Relaxed crystal structures

AgAuGa2O4 (R-3m), relaxed in HSE06:
{"group": "R-3m", "cell": {"a": 3.006, "c": 36.931}, "sites": [["Ag", "3a", 0, 0, 0], ["Au", "3b", 0, 0, 0.5], ["Ga", "6c", 0, 0, 0.2496], ["O", "6c", 0, 0, 0.0567], ["O", "6c", 0, 0, 0.4437]]}

CuGa2AlO5 (P-6m2), relaxed in HSE06:
{"group": "P-6m2", "cell": {"a": 3.036, "c": 11.525}, "sites": [["Cu", "1c", "1/3", "2/3", 0], ["Ga", "2g", 0, 0, 0.2458], ["Al", "1f", "2/3", "1/3", 0.5], ["O", "1b", 0, 0, 0.5], ["O", "2h", "1/3", "2/3", 0.1607], ["O", "2i", "2/3", "1/3", 0.3322]]}

AgGaAl2O5 (P3m1), relaxed in HSE06:
{"group": "P3m1", "cell": {"a": 3.001, "c": 11.941}, "sites": [["Ag", "1b", "1/3", "2/3", 0], ["Ga", "1a", 0, 0, 0.2587], ["Al", "1c", "2/3", "1/3", 0.5059], ["Al", "1a", 0, 0, 0.7471], ["O", "1b", "1/3", "2/3", 0.1755], ["O", "1c", "2/3", "1/3", 0.3433], ["O", "1a", 0, 0, 0.5057], ["O", "1c", "2/3", "1/3", 0.6681], ["O", "1b", "1/3", "2/3", 0.8241]]}
